Relaxed structures from a DFT study of these cases:
- the reaction Hf(NMe2)4 → HfC8H24N4* (in which the surface's N-Si bond parts; Hf(NMe2)4 = tetrakis(dimethylamido)hafnium) on amorphous Si3N4 with 4.3 NH2 and 4.3 NH per nm²
- the reaction N-H* + Hf(NMe2)4 → N-Hf(NMe2)3* + HNMe2 (Hf(NMe2)4 = tetrakis(dimethylamido)hafnium) on amorphous Si3N4 with 4.3 NH2 and 4.3 NH per nm²
- tetrakis(dimethylamido)hafnium adsorbed on amorphous Si3N4 with 4.3 NH2 and 4.3 NH per nm²

They can include metastable forms and reference structures, such as a clean host or a free molecule. Learned potentials proposed many of the starting structures, and made any amorphous part.

A slab (C8H52HfN50Si31), relaxed in r2SCAN+rVV10 with the first 39 atoms held:
142
Lattice="10.7284 0 0 0.5929 10.8538 0 0 0 32.5" pbc="T T F"
H 2.188 4.547 6
H 5.754 2.33 6.18
H 10.494 4.26 6.169
H 3.997 7.335 6.398
H 6.981 8.052 6.418
H 3.483 2.948 6.589
H 6.258 10.457 6.727
H 5.228 4.858 6.786
Si 1.007 4.578 6.898
H 1.956 8.568 7.009
H 10.335 1.802 7.178
N 3.734 6.919 7.282
Si 5.192 1.868 7.478
N 3.711 2.662 7.536
N 8.811 6.255 7.483
H 2.967 10.382 7.474
N 5.474 0.144 7.553
H 8.732 0.884 7.606
H 11.187 8.916 7.608
N 0.959 6.191 7.706
Si 7.428 7.49 7.714
N 8.138 0.096 7.828
Si 4.791 5.75 7.882
Si 2.231 7.385 7.867
N 10.335 8.554 8.019
N 1.193 3.546 8.276
Si 10.277 6.88 8.401
N 3.258 10.443 8.433
Si 10.619 2.415 8.501
N 6.178 6.616 8.522
Si 6.696 0.455 8.708
N 6.376 2.136 8.84
Si 2.89 3.427 8.774
Si 9.291 9.658 8.783
Si 8.696 4.95 8.914
N 7.897 8.588 8.904
N 9.094 3.269 8.985
N 3.942 4.813 9.137
N 2.371 7.853 9.543
Si 2.208 0.776 9.619
N 0.486 1.081 9.574
Si 3.508 9.249 9.63
Si 7.55 2.991 9.762
N 9.803 5.959 9.775
N 7.271 4.703 9.918
N 3.063 2.23 10.018
N 5.03 8.669 10.046
Si 6.717 8.966 10.109
Si 6.468 6.227 10.222
N 7.008 10.67 10.293
N 9.573 10.448 10.394
N 3.313 10.524 10.825
Si 3.942 5.055 10.851
Si 10.515 0.104 10.953
Si 1.937 7.044 11.132
N 8.069 2.149 11.189
N 5.046 6.254 11.224
N 7.085 7.628 11.152
Si 7.715 0.41 11.262
N 2.328 5.304 11.323
Si 10.006 5.671 11.429
H 5.571 3.599 11.545
Si 4.736 7.91 11.634
Si 3.609 2.379 11.683
N 4.587 3.745 11.742
N 10.545 4.03 11.703
N 0.827 9.512 11.75
N 11.085 6.942 11.842
Si 9.533 2.656 12.135
N 3.049 7.958 12.149
N 10.527 1.245 12.282
Si 4.171 10.576 12.323
Si 1.415 4.202 12.371
N 8.605 5.795 12.387
N 4.527 1.133 12.485
N 2.183 2.656 12.613
Si 7.886 7.321 12.686
Si 10.517 8.403 12.678
N 5.173 9.216 12.73
H 6.154 9.483 12.737
N 7.258 0.26 12.927
Si 2.049 9.217 12.924
H 8.472 5.082 13.091
N 8.923 8.56 13.055
Si 1.254 1.329 13.297
H 8.189 10.188 13.29
N 2.795 10.702 13.365
Si 5.911 1.125 13.522
H 5.511 3.43 13.62
H 6.031 6.285 13.603
N 8.97 3.079 13.727
H 7.143 3.13 13.848
N 6.743 6.925 13.942
N 1.213 4.783 14.001
N 0.912 8.605 14.026
N 6.181 2.786 14.051
H 0.934 5.755 14.069
H 9.619 3.716 14.18
H 8.861 2.282 14.345
H 6.253 7.684 14.395
H 2.027 4.637 14.585
H 1.043 7.962 14.789
N 0.958 1.721 14.938
H 3.844 5.38 15.091
H 7.148 9.394 15.1
H 4.633 9.958 15.15
N 5.662 0.486 15.213
H 3.559 0.797 15.244
H 0.643 2.657 15.152
H 5.574 5.314 15.425
H 0.489 1.029 15.506
H 8.265 10.698 15.464
C 4.291 0.069 15.594
H 7.661 5.094 15.604
C 7.253 10.334 15.645
C 4.589 5.179 15.876
H 9.307 4.642 16.043
Hf 5.966 2.514 16.372
C 8.262 4.629 16.388
N 4.452 3.858 16.454
H 2.34 3.867 16.601
H 4.48 5.965 16.639
H 4.213 0.001 16.677
N 7.827 3.278 16.699
H 7.14 10.139 16.709
H 9.763 2.546 17.116
C 3.233 3.721 17.225
H 8.218 5.28 17.276
C 8.775 2.637 17.592
H 3.164 2.721 17.658
H 8.439 1.634 17.868
H 3.188 4.458 18.041
N 5.684 1.504 18.146
H 5.894 10.279 18.187
H 8.92 3.214 18.518
H 6.012 3.547 18.67
C 5.444 0.271 18.856
C 5.817 2.573 19.137
H 6.282 0.023 19.526
H 4.545 0.342 19.487
H 4.899 2.684 19.73
H 6.649 2.379 19.829

A slab (C8H52HfN50Si31), relaxed in r2SCAN+rVV10 with the first 39 atoms held:
142
Lattice="10.7284 0 0 0.5929 10.8538 0 0 0 32.5" pbc="T T F"
H 2.188 4.547 6
H 5.754 2.33 6.18
H 10.494 4.26 6.169
H 3.997 7.335 6.398
H 6.981 8.052 6.418
H 3.483 2.948 6.589
H 6.258 10.457 6.727
H 5.228 4.858 6.786
Si 1.007 4.578 6.898
H 1.956 8.568 7.009
H 10.335 1.802 7.178
N 3.734 6.919 7.282
Si 5.192 1.868 7.478
N 3.711 2.662 7.536
N 8.811 6.255 7.483
H 2.967 10.382 7.474
N 5.474 0.144 7.553
H 8.732 0.884 7.606
H 11.187 8.916 7.608
N 0.959 6.191 7.706
Si 7.428 7.49 7.714
N 8.138 0.096 7.828
Si 4.791 5.75 7.882
Si 2.231 7.385 7.867
N 10.335 8.554 8.019
N 1.193 3.546 8.276
Si 10.277 6.88 8.401
N 3.258 10.443 8.433
Si 10.619 2.415 8.501
N 6.178 6.616 8.522
Si 6.696 0.455 8.708
N 6.376 2.136 8.84
Si 2.89 3.427 8.774
Si 9.291 9.658 8.783
Si 8.696 4.95 8.914
N 7.897 8.588 8.904
N 9.094 3.269 8.985
N 3.942 4.813 9.137
N 2.371 7.853 9.543
Si 2.248 0.795 9.613
N 0.528 1.138 9.568
Si 3.474 9.263 9.638
Si 7.492 3.032 9.848
N 9.794 5.97 9.784
N 7.277 4.75 9.899
N 3.068 2.26 9.995
N 4.975 8.641 9.988
Si 6.624 8.933 10.007
Si 6.411 6.205 10.218
N 7.106 10.534 10.34
N 9.658 10.499 10.316
Si 3.925 5.078 10.824
N 3.383 10.56 10.811
Si 10.523 0.273 10.92
Si 2.006 7.061 11.108
N 6.947 7.645 11.143
N 5.001 6.275 11.227
N 2.312 5.334 11.294
Si 10.044 5.753 11.441
N 7.771 2.461 11.47
Si 8.432 10.291 11.496
Si 3.641 2.443 11.62
N 4.65 3.771 11.593
Si 4.785 7.948 11.629
N 0.409 7.047 11.735
N 0.942 9.697 11.689
N 10.517 4.122 11.814
N 3.079 8.01 12.138
N 4.708 1.244 12.229
N 10.464 1.365 12.285
Si 9.421 2.785 12.289
Si 4.309 10.702 12.282
Si 1.431 4.257 12.402
Si 10.638 8.538 12.413
N 8.967 8.82 12.351
Si 6.418 1.739 12.525
H 5.086 4.011 12.477
N 8.745 6.037 12.515
N 2.223 2.711 12.588
Si 7.887 7.486 12.571
N 5.217 9.29 12.684
H 6.177 9.589 12.831
N 7.244 0.269 12.857
Si 2.151 9.33 12.871
H 8.515 5.268 13.139
Si 1.259 1.425 13.272
N 2.887 10.824 13.328
H 7.588 0.029 13.773
N 6.205 2.777 13.86
N 9 3.272 13.9
N 0.903 8.608 13.918
N 1.35 4.858 14.012
N 6.942 7.4 13.987
H 6.869 3.475 14.153
H 1.142 7.647 14.178
H 6.238 8.072 14.246
H 0.734 5.611 14.285
H 8.523 2.56 14.441
H 9.87 3.448 14.403
H 5.405 2.671 14.462
H 2.216 4.94 14.526
H 7.323 6.931 14.794
H 4.33 7.332 14.834
N 0.793 1.838 14.858
H 9.599 9.914 14.948
H 9.423 7.669 15.214
H 4.844 9.922 15.207
H 1.377 2.5 15.347
H 9.462 5.901 15.316
H 8.918 0.775 15.376
H 0.515 1.063 15.463
C 3.878 7.464 15.827
C 9.602 10.61 15.79
H 3.134 6.665 15.944
C 9.656 6.832 15.877
N 3.253 8.762 15.988
C 4.215 9.833 16.104
H 3.703 10.79 16.232
N 11.019 6.912 16.347
H 8.697 10.427 16.394
Hf 1.264 8.752 16.458
H 4.661 7.289 16.583
N 10.817 10.472 16.565
H 0.507 4.835 16.687
H 8.925 6.856 16.707
H 4.884 9.68 16.967
C 0.591 5.795 17.221
H 10.157 1.599 17.318
H 1.605 5.875 17.62
C 10.213 0.557 17.674
H 10.632 5.748 18.08
H 0.387 0.448 18.277
H 9.344 0.401 18.332
N 1.618 8.647 18.469
H 3.706 8.628 18.57
H 10.262 8.569 18.763
C 2.841 8.575 19.23
C 11.193 8.545 19.34
H 2.907 7.638 19.806
H 0.473 7.608 19.918
H 2.919 9.397 19.961
H 11.151 9.372 20.066

A slab (C8H52HfN50Si31), relaxed in r2SCAN+rVV10 with the first 39 atoms held:
142
Lattice="10.7284 0 0 0.5929 10.8538 0 0 0 32.5" pbc="T T F"
H 2.188 4.547 6
H 5.754 2.33 6.18
H 10.494 4.26 6.169
H 3.997 7.335 6.398
H 6.981 8.052 6.418
H 3.483 2.948 6.589
H 6.258 10.457 6.727
H 5.228 4.858 6.786
Si 1.007 4.578 6.898
H 1.956 8.568 7.009
H 10.335 1.802 7.178
N 3.734 6.919 7.282
Si 5.192 1.868 7.478
N 3.711 2.662 7.536
N 8.811 6.255 7.483
H 2.967 10.382 7.474
N 5.474 0.144 7.553
H 8.732 0.884 7.606
H 11.187 8.916 7.608
N 0.959 6.191 7.706
Si 7.428 7.49 7.714
N 8.138 0.096 7.828
Si 4.791 5.75 7.882
Si 2.231 7.385 7.867
N 10.335 8.554 8.019
N 1.193 3.546 8.276
Si 10.277 6.88 8.401
N 3.258 10.443 8.433
Si 10.619 2.415 8.501
N 6.178 6.616 8.522
Si 6.696 0.455 8.708
N 6.376 2.136 8.84
Si 2.89 3.427 8.774
Si 9.291 9.658 8.783
Si 8.696 4.95 8.914
N 7.897 8.588 8.904
N 9.094 3.269 8.985
N 3.942 4.813 9.137
N 2.371 7.853 9.543
Si 2.209 0.776 9.618
N 0.486 1.08 9.573
Si 3.51 9.248 9.628
Si 7.551 2.99 9.762
N 9.807 5.956 9.771
N 7.276 4.705 9.928
N 3.062 2.231 10.019
N 5.031 8.664 10.04
Si 6.715 8.97 10.115
Si 6.466 6.228 10.225
N 7.009 10.671 10.293
N 9.575 10.444 10.394
N 3.317 10.524 10.821
Si 3.948 5.053 10.853
Si 10.518 0.103 10.951
Si 1.944 7.04 11.124
N 8.071 2.145 11.186
N 5.049 6.253 11.234
N 7.073 7.632 11.168
Si 7.718 0.406 11.262
N 2.334 5.3 11.324
Si 10.021 5.668 11.421
H 5.577 3.596 11.548
Si 4.736 7.913 11.635
Si 3.613 2.381 11.682
N 4.593 3.744 11.743
N 10.552 4.023 11.685
N 0.837 9.515 11.749
N 11.096 6.94 11.831
Si 9.538 2.653 12.124
N 3.049 7.954 12.138
N 10.528 1.245 12.279
Si 4.176 10.583 12.316
Si 1.416 4.199 12.367
N 8.645 5.813 12.399
N 4.533 1.137 12.477
N 2.188 2.659 12.616
Si 7.904 7.334 12.679
Si 10.542 8.398 12.673
N 5.147 9.22 12.72
N 7.267 0.25 12.929
Si 2.064 9.217 12.916
H 6.125 9.411 12.895
H 8.374 5.03 12.974
N 8.952 8.557 13.053
Si 1.254 1.33 13.293
H 8.194 10.171 13.281
N 2.796 10.71 13.356
Si 5.913 1.105 13.515
H 5.52 3.407 13.63
N 8.968 3.093 13.71
H 7.151 3.103 13.843
H 5.945 6.49 13.781
N 6.735 7.098 13.93
N 1.185 4.785 13.994
H 0.865 5.746 14.042
N 0.936 8.595 14.023
N 6.19 2.761 14.057
H 9.607 3.751 14.145
H 8.877 2.303 14.341
H 2.002 4.686 14.584
H 1.091 7.923 14.757
N 0.949 1.726 14.934
H 3.915 5.206 14.91
H 7.044 7.075 14.889
H 0.626 2.664 15.133
H 6.861 9.283 15.081
H 4.507 10.061 15.141
N 5.636 0.46 15.198
H 3.557 0.932 15.223
H 5.636 5.172 15.274
H 8.162 10.444 15.385
H 0.462 1.037 15.491
C 4.233 0.154 15.579
H 7.747 4.957 15.557
C 7.123 10.204 15.608
C 4.646 5.092 15.726
H 9.374 4.544 16.088
Hf 5.995 2.45 16.375
N 4.515 3.836 16.433
C 8.315 4.531 16.388
H 4.525 5.955 16.398
H 2.403 3.849 16.56
H 4.149 0.097 16.662
N 7.871 3.187 16.704
H 7.029 10.041 16.681
H 9.796 2.453 17.169
C 3.29 3.765 17.203
H 8.224 5.206 17.254
C 8.799 2.554 17.624
H 3.22 2.808 17.723
H 8.453 1.556 17.905
H 3.236 4.572 17.95
N 5.68 1.46 18.152
H 5.805 10.256 18.179
H 8.926 3.141 18.547
H 6.078 3.49 18.668
C 5.377 0.238 18.855
C 5.847 2.526 19.14
H 4.47 0.345 19.471
H 6.785 10.809 19.54
H 4.929 2.673 19.728
H 6.668 2.305 19.837

A slab (C8H52HfN50Si31), relaxed in r2SCAN+rVV10 with the first 39 atoms held:
142
Lattice="10.7284 0 0 0.5929 10.8538 0 0 0 32.5" pbc="T T F"
H 2.188 4.547 6
H 5.754 2.33 6.18
H 10.494 4.26 6.169
H 3.997 7.335 6.398
H 6.981 8.052 6.418
H 3.483 2.948 6.589
H 6.258 10.457 6.727
H 5.228 4.858 6.786
Si 1.007 4.578 6.898
H 1.956 8.568 7.009
H 10.335 1.802 7.178
N 3.734 6.919 7.282
Si 5.192 1.868 7.478
N 3.711 2.662 7.536
N 8.811 6.255 7.483
H 2.967 10.382 7.474
N 5.474 0.144 7.553
H 8.732 0.884 7.606
H 11.187 8.916 7.608
N 0.959 6.191 7.706
Si 7.428 7.49 7.714
N 8.138 0.096 7.828
Si 4.791 5.75 7.882
Si 2.231 7.385 7.867
N 10.335 8.554 8.019
N 1.193 3.546 8.276
Si 10.277 6.88 8.401
N 3.258 10.443 8.433
Si 10.619 2.415 8.501
N 6.178 6.616 8.522
Si 6.696 0.455 8.708
N 6.376 2.136 8.84
Si 2.89 3.427 8.774
Si 9.291 9.658 8.783
Si 8.696 4.95 8.914
N 7.897 8.588 8.904
N 9.094 3.269 8.985
N 3.942 4.813 9.137
N 2.371 7.853 9.543
Si 2.246 0.794 9.613
N 0.526 1.14 9.575
Si 3.472 9.263 9.638
Si 7.491 3.034 9.846
N 9.8 5.955 9.784
N 7.274 4.75 9.894
N 3.073 2.256 9.987
N 4.973 8.643 9.99
Si 6.623 8.934 10.007
Si 6.413 6.206 10.219
N 7.105 10.535 10.339
N 9.657 10.495 10.319
Si 3.926 5.085 10.82
N 3.376 10.559 10.813
Si 10.519 0.273 10.926
Si 1.997 7.076 11.104
N 6.947 7.648 11.143
N 5.003 6.277 11.229
N 2.316 5.35 11.292
N 7.764 2.471 11.472
Si 10.048 5.756 11.451
Si 8.427 10.292 11.499
Si 3.638 2.441 11.611
N 4.644 3.773 11.593
Si 4.782 7.951 11.63
N 0.394 7.075 11.692
N 0.938 9.708 11.711
N 10.526 4.124 11.854
N 3.075 8.013 12.142
N 4.7 1.242 12.225
N 10.449 1.368 12.291
Si 9.41 2.792 12.297
Si 4.299 10.702 12.283
Si 1.455 4.279 12.399
Si 10.63 8.54 12.417
N 8.958 8.827 12.362
Si 6.409 1.743 12.522
H 5.063 4.026 12.48
N 8.733 6.035 12.504
N 2.213 2.704 12.56
Si 7.883 7.487 12.573
N 5.211 9.292 12.686
H 6.171 9.593 12.832
N 7.239 0.278 12.854
Si 2.141 9.323 12.895
Si 1.251 1.429 13.24
H 8.559 5.292 13.176
N 2.878 10.83 13.336
H 7.563 0.026 13.774
N 6.191 2.754 13.882
N 8.969 3.245 13.91
N 1.482 5.133 13.898
N 0.891 8.58 13.926
N 6.934 7.393 13.989
H 6.764 3.551 14.109
H 2.364 5.568 14.138
H 1.098 7.602 14.166
H 6.234 8.071 14.244
H 8.357 2.599 14.394
H 5.331 2.704 14.403
H 9.82 3.289 14.472
H 1.087 4.695 14.719
N 0.812 1.942 14.824
H 7.34 6.961 14.805
H 4.301 7.32 14.863
H 9.528 9.893 14.987
H 9.74 5.897 15.198
H 9.465 7.642 15.187
H 4.847 9.933 15.189
H 8.853 0.781 15.289
H 0.361 1.2 15.37
H 1.623 2.245 15.353
C 9.723 6.798 15.832
C 9.558 10.65 15.776
C 3.856 7.488 15.856
H 3.112 6.698 16.016
N 3.242 8.795 15.98
C 4.216 9.855 16.086
H 3.717 10.82 16.211
H 8.673 10.515 16.42
N 10.982 7.026 16.495
Hf 1.246 8.839 16.461
N 10.798 10.569 16.52
H 8.897 6.673 16.556
H 4.651 7.336 16.606
H 0.673 4.976 16.844
H 4.885 9.704 16.95
H 10.095 1.717 17.221
C 0.566 5.933 17.387
C 10.2 0.687 17.6
H 1.498 6.122 17.923
H 10.503 5.774 18.136
H 0.398 0.628 18.172
H 9.362 0.522 18.294
H 3.73 8.718 18.533
N 1.642 8.819 18.47
H 10.293 8.815 18.814
C 2.877 8.72 19.209
C 0.506 8.767 19.37
H 2.917 7.796 19.81
H 3.002 9.556 19.916
H 0.498 7.837 19.958
H 11.24 9.603 20.086

A slab (C8H52HfN50Si31), relaxed in r2SCAN+rVV10 with the first 39 atoms held:
142
Lattice="10.7284 0 0 0.5929 10.8538 0 0 0 32.5" pbc="T T F"
H 2.188 4.547 6
H 5.754 2.33 6.18
H 10.494 4.26 6.169
H 3.997 7.335 6.398
H 6.981 8.052 6.418
H 3.483 2.948 6.589
H 6.258 10.457 6.727
H 5.228 4.858 6.786
Si 1.007 4.578 6.898
H 1.956 8.568 7.009
H 10.335 1.802 7.178
N 3.734 6.919 7.282
Si 5.192 1.868 7.478
N 3.711 2.662 7.536
N 8.811 6.255 7.483
H 2.967 10.382 7.474
N 5.474 0.144 7.553
H 8.732 0.884 7.606
H 11.187 8.916 7.608
N 0.959 6.191 7.706
Si 7.428 7.49 7.714
N 8.138 0.096 7.828
Si 4.791 5.75 7.882
Si 2.231 7.385 7.867
N 10.335 8.554 8.019
N 1.193 3.546 8.276
Si 10.277 6.88 8.401
N 3.258 10.443 8.433
Si 10.619 2.415 8.501
N 6.178 6.616 8.522
Si 6.696 0.455 8.708
N 6.376 2.136 8.84
Si 2.89 3.427 8.774
Si 9.291 9.658 8.783
Si 8.696 4.95 8.914
N 7.897 8.588 8.904
N 9.094 3.269 8.985
N 3.942 4.813 9.137
N 2.371 7.853 9.543
Si 2.258 0.798 9.609
N 0.538 1.127 9.569
Si 3.483 9.265 9.631
Si 7.494 3.033 9.828
N 9.798 5.981 9.787
N 7.277 4.744 9.894
N 3.056 2.275 10.011
N 4.976 8.617 9.985
Si 6.634 8.919 10.035
Si 6.424 6.202 10.214
N 7.118 10.532 10.329
N 9.692 10.467 10.328
Si 3.902 5.102 10.827
N 3.433 10.568 10.788
Si 10.571 0.22 10.934
Si 1.959 7.094 11.121
N 7.034 7.595 11.102
N 5.015 6.277 11.241
N 2.28 5.351 11.308
N 7.778 2.469 11.448
Si 10.034 5.777 11.444
Si 8.435 10.338 11.496
Si 3.627 2.457 11.637
N 4.604 3.801 11.616
Si 4.699 7.937 11.606
N 10.494 4.128 11.773
N 11.107 7.088 11.793
N 1.044 9.719 11.795
N 4.729 1.28 12.229
N 10.458 1.379 12.249
Si 9.418 2.786 12.244
N 3.046 7.962 12.157
Si 4.362 10.714 12.232
Si 1.397 4.239 12.378
Si 10.655 8.63 12.444
N 8.962 8.882 12.383
Si 6.431 1.784 12.514
H 5.075 4.024 12.487
N 8.739 6.043 12.524
Si 7.931 7.527 12.54
N 5.259 9.291 12.546
N 2.194 2.706 12.62
N 7.351 0.394 12.861
Si 1.244 1.35 13.193
H 8.527 5.308 13.188
Si 2.313 9.232 13.196
N 2.369 0.031 13.298
H 5.837 9.166 13.365
H 7.766 10.662 13.663
N 6.194 2.884 13.811
N 9.045 3.248 13.885
N 1.18 4.767 14.023
N 7.055 7.65 14.035
N 0.741 8.763 14.022
H 0.688 5.642 14.149
H 6.952 3.442 14.172
H 9.842 3.693 14.333
H 6.443 6.88 14.277
H 8.641 2.543 14.489
H 5.452 2.712 14.47
H 4.002 6.921 14.52
H 0.791 7.887 14.541
H 9.016 0.097 14.643
H 1.999 4.754 14.615
H 7.641 7.859 14.834
N 0.677 1.312 14.869
H 2.296 6.853 14.917
N 3.123 8.812 14.904
H 10.508 1.763 15.004
H 5.242 8.78 15.123
H 4.519 10.396 15.065
C 3.222 7.371 15.153
C 4.379 9.379 15.421
H 1.322 1.758 15.514
H 8.263 10.151 15.465
C 9.131 10.822 15.614
H 8.107 0.943 15.92
H 3.184 1.106 16.13
Hf 1.282 9.889 16.105
H 3.464 7.17 16.2
H 10.116 7.562 16.433
H 4.356 9.395 16.517
N 10.039 10.288 16.587
H 0.536 6.256 16.822
C 2.902 1.078 17.185
C 10.867 7.231 17.157
N 1.188 8.218 17.297
N 1.81 0.163 17.424
H 2.641 2.106 17.495
H 8.468 9.371 17.665
H 3.808 0.802 17.75
C 9.342 10.027 17.825
H 10.346 7.045 18.11
H 2.526 6.82 18.162
H 8.363 0.099 18.28
C 2.11 7.825 18.34
H 2.94 8.528 18.407
H 9.997 9.539 18.546
C 1.397 0.259 18.813
H 1.181 10.415 19.03
H 1.044 1.271 19.062
H 1.613 7.786 19.323
H 2.228 0.028 19.498

A slab (C8H52HfN50Si31), relaxed in r2SCAN+rVV10 with the first 39 atoms held:
142
Lattice="10.7284 0 0 0.5929 10.8538 0 0 0 32.5" pbc="T T F"
H 2.188 4.547 6
H 5.754 2.33 6.18
H 10.494 4.26 6.169
H 3.997 7.335 6.398
H 6.981 8.052 6.418
H 3.483 2.948 6.589
H 6.258 10.457 6.727
H 5.228 4.858 6.786
Si 1.007 4.578 6.898
H 1.956 8.568 7.009
H 10.335 1.802 7.178
N 3.734 6.919 7.282
Si 5.192 1.868 7.478
N 3.711 2.662 7.536
N 8.811 6.255 7.483
H 2.967 10.382 7.474
N 5.474 0.144 7.553
H 8.732 0.884 7.606
H 11.187 8.916 7.608
N 0.959 6.191 7.706
Si 7.428 7.49 7.714
N 8.138 0.096 7.828
Si 4.791 5.75 7.882
Si 2.231 7.385 7.867
N 10.335 8.554 8.019
N 1.193 3.546 8.276
Si 10.277 6.88 8.401
N 3.258 10.443 8.433
Si 10.619 2.415 8.501
N 6.178 6.616 8.522
Si 6.696 0.455 8.708
N 6.376 2.136 8.84
Si 2.89 3.427 8.774
Si 9.291 9.658 8.783
Si 8.696 4.95 8.914
N 7.897 8.588 8.904
N 9.094 3.269 8.985
N 3.942 4.813 9.137
N 2.371 7.853 9.543
Si 2.252 0.796 9.614
N 0.529 1.131 9.56
Si 3.48 9.263 9.633
Si 7.499 3.027 9.836
N 9.808 5.955 9.783
N 7.273 4.739 9.891
N 3.069 2.259 9.994
N 4.982 8.652 10.04
Si 6.647 8.913 10.039
Si 6.42 6.196 10.215
N 9.635 10.509 10.326
N 7.097 10.527 10.35
Si 3.913 5.098 10.825
N 3.411 10.56 10.807
Si 10.517 0.26 10.901
Si 1.957 7.066 11.102
N 7.048 7.581 11.084
N 5.007 6.289 11.244
N 2.287 5.345 11.268
N 7.797 2.451 11.45
Si 10.05 5.733 11.443
Si 8.413 10.337 11.53
Si 3.651 2.446 11.617
N 4.625 3.792 11.589
Si 4.686 7.943 11.627
N 0.952 9.673 11.615
N 10.533 4.102 11.821
N 11.104 7.054 11.758
N 3.025 7.99 12.144
N 4.742 1.26 12.222
N 10.485 1.345 12.275
Si 9.44 2.763 12.271
Si 4.378 10.7 12.25
Si 1.468 4.256 12.402
Si 10.624 8.568 12.435
N 8.938 8.851 12.396
Si 6.451 1.774 12.53
H 5.094 4.003 12.467
N 8.744 6.012 12.507
Si 7.911 7.482 12.532
N 2.226 2.689 12.584
N 5.264 9.253 12.662
Si 2.135 9.365 12.837
N 7.371 0.39 12.915
Si 1.275 1.392 13.233
H 8.58 5.278 13.188
N 2.951 10.822 13.311
H 5.214 9.118 13.676
H 7.78 10.668 13.736
N 6.181 2.933 13.767
N 9.011 3.185 13.906
N 0.864 8.802 13.877
N 1.589 4.968 13.961
H 6.014 7.439 13.957
H 1.23 5.903 14.094
N 7.017 7.348 14.055
H 6.957 3.451 14.152
H 8.605 2.41 14.423
H 5.433 2.773 14.424
H 9.854 3.446 14.411
H 7.169 6.41 14.421
H 0.971 8.158 14.647
H 3.561 7.031 14.675
N 0.801 1.82 14.84
H 1.382 4.378 14.756
H 8.992 0.008 15.024
H 9.452 7.096 15.003
H 10.747 1.285 15.201
H 4.901 6.093 15.343
H 1.561 1.737 15.505
H 3.299 9.476 15.531
H 9.474 5.431 15.59
C 4.204 6.909 15.561
H 6.959 1.371 15.666
H 9.72 9.259 15.713
C 9.419 6.485 15.909
N 4.902 8.129 15.924
C 9.272 10.239 15.878
N 7.829 10.153 15.982
C 3.951 9.14 16.35
H 5.578 0.535 16.379
C 6.671 0.575 16.367
H 3.552 6.557 16.378
Hf 6.928 8.344 16.373
H 10.346 6.692 16.476
N 8.24 6.762 16.696
H 4.47 10.022 16.736
H 9.721 10.665 16.792
H 3.299 8.769 17.157
H 7.006 0.884 17.37
H 8.24 4.865 17.636
C 8.241 5.938 17.889
N 6.532 8.671 18.359
H 7.361 6.14 18.501
H 9.132 6.117 18.511
H 4.717 7.637 18.529
H 8.372 9.661 18.61
C 5.448 8.148 19.157
C 7.544 9.268 19.206
H 4.926 8.943 19.713
H 7.138 10.098 19.804
H 5.809 7.426 19.908
H 7.964 8.537 19.916

A slab (H28N46Si31), relaxed in r2SCAN+rVV10 with the first 39 atoms held:
105
Lattice="10.7284 0 0 0.5929 10.8538 0 0 0 32.5" pbc="T T F"
H 2.188 4.547 6
H 5.754 2.33 6.18
H 10.494 4.26 6.169
H 3.997 7.335 6.398
H 6.981 8.052 6.418
H 3.483 2.948 6.589
H 6.258 10.457 6.727
H 5.228 4.858 6.786
Si 1.007 4.578 6.898
H 1.956 8.568 7.009
H 10.335 1.802 7.178
N 3.734 6.919 7.282
Si 5.192 1.868 7.478
N 3.711 2.662 7.536
N 8.811 6.255 7.483
H 2.967 10.382 7.474
N 5.474 0.144 7.553
H 8.732 0.884 7.606
H 11.187 8.916 7.608
N 0.959 6.191 7.706
Si 7.428 7.49 7.714
N 8.138 0.096 7.828
Si 4.791 5.75 7.882
Si 2.231 7.385 7.867
N 10.335 8.554 8.019
N 1.193 3.546 8.276
Si 10.277 6.88 8.401
N 3.258 10.443 8.433
Si 10.619 2.415 8.501
N 6.178 6.616 8.522
Si 6.696 0.455 8.708
N 6.376 2.136 8.84
Si 2.89 3.427 8.774
Si 9.291 9.658 8.783
Si 8.696 4.95 8.914
N 7.897 8.588 8.904
N 9.094 3.269 8.985
N 3.942 4.813 9.137
N 2.371 7.853 9.543
Si 2.262 0.796 9.616
N 0.541 1.135 9.557
Si 3.484 9.262 9.63
Si 7.498 3.028 9.839
N 9.795 5.969 9.783
N 7.276 4.741 9.896
N 3.08 2.261 9.997
N 4.979 8.627 9.998
Si 6.638 8.919 10.039
Si 6.423 6.199 10.214
N 7.104 10.531 10.345
N 9.649 10.518 10.316
Si 3.922 5.09 10.826
N 3.424 10.561 10.811
Si 10.532 0.265 10.9
Si 1.964 7.062 11.103
N 7.032 7.59 11.099
N 5.012 6.282 11.247
N 2.298 5.337 11.283
Si 10.029 5.746 11.438
N 7.794 2.456 11.458
Si 8.428 10.336 11.51
Si 3.653 2.448 11.625
N 4.638 3.788 11.601
Si 4.703 7.944 11.613
N 0.964 9.676 11.615
N 10.509 4.113 11.788
N 11.107 7.047 11.756
N 3.036 7.986 12.143
N 4.739 1.269 12.251
N 10.499 1.358 12.263
Si 9.446 2.758 12.271
Si 4.374 10.705 12.269
Si 1.427 4.235 12.366
Si 10.637 8.569 12.424
N 8.96 8.859 12.373
Si 6.457 1.771 12.544
H 5.112 4.003 12.474
N 8.734 6.031 12.52
Si 7.916 7.512 12.542
N 2.216 2.7 12.576
N 5.26 9.276 12.587
Si 2.142 9.356 12.842
N 7.389 0.384 12.897
H 8.51 5.304 13.187
Si 1.278 1.387 13.265
N 2.941 10.816 13.327
H 5.766 9.119 13.451
H 7.9 10.685 13.737
N 6.228 2.894 13.821
N 9.088 3.187 13.922
N 0.862 8.789 13.874
N 1.304 4.843 13.996
N 7.027 7.63 14.033
H 0.973 5.8 14.057
H 7.061 3.317 14.212
H 6.393 6.868 14.242
H 9.848 3.75 14.295
H 8.979 2.381 14.53
H 5.516 2.685 14.505
H 2.162 4.769 14.53
H 0.966 8.121 14.623
H 7.614 7.786 14.843
N 0.854 1.649 14.908
H 0.729 2.604 15.213
H 1.448 1.151 15.554
